Relaxed crystal structures

Ta2Co3Ru (P63/mmc), relaxed in r2SCAN:
{"group": "P6_3/mmc", "cell": {"a": 4.776, "c": 8.097}, "sites": [["Ta", "4f", "1/3", "2/3", 0.0729], ["Co", "6h", 0.8283, 0.6566, 0.25], ["Ru", "2a", 0, 0, 0]]}

Ta2VRe3 (P63/mmc), relaxed in r2SCAN:
{"group": "P6_3/mmc", "cell": {"a": 5.208, "c": 8.135}, "sites": [["Ta", "4f", "1/3", "2/3", 0.0607], ["Re", "6h", 0.8302, 0.6604, 0.25], ["V", "2a", 0, 0, 0]]}

Ta2Re3Si (P63/mmc), relaxed in r2SCAN:
{"group": "P6_3/mmc", "cell": {"a": 5.149, "c": 8.154}, "sites": [["Ta", "4f", "1/3", "2/3", 0.0608], ["Re", "6h", 0.8308, 0.6616, 0.25], ["Si", "2a", 0, 0, 0]]}

Ta2Cr3Os (P63/mmc), relaxed in r2SCAN:
{"group": "P6_3/mmc", "cell": {"a": 4.888, "c": 8.254}, "sites": [["Ta", "4f", "1/3", "2/3", 0.064], ["Cr", "6h", 0.8249, 0.6498, 0.25], ["Os", "2a", 0, 0, 0]]}

Ta2MnCo3 (P63/mmc), relaxed in r2SCAN:
{"group": "P6_3/mmc", "cell": {"a": 4.855, "c": 7.632}, "sites": [["Ta", "4f", "1/3", "2/3", 0.0575], ["Co", "6h", 0.8291, 0.6582, 0.25], ["Mn", "2a", 0, 0, 0]]}

Ta2VCo3 (P63/mmc), relaxed in r2SCAN:
{"group": "P6_3/mmc", "cell": {"a": 4.868, "c": 7.568}, "sites": [["Ta", "4f", "1/3", "2/3", 0.0644], ["Co", "6h", 0.8282, 0.6564, 0.25], ["V", "2a", 0, 0, 0]]}
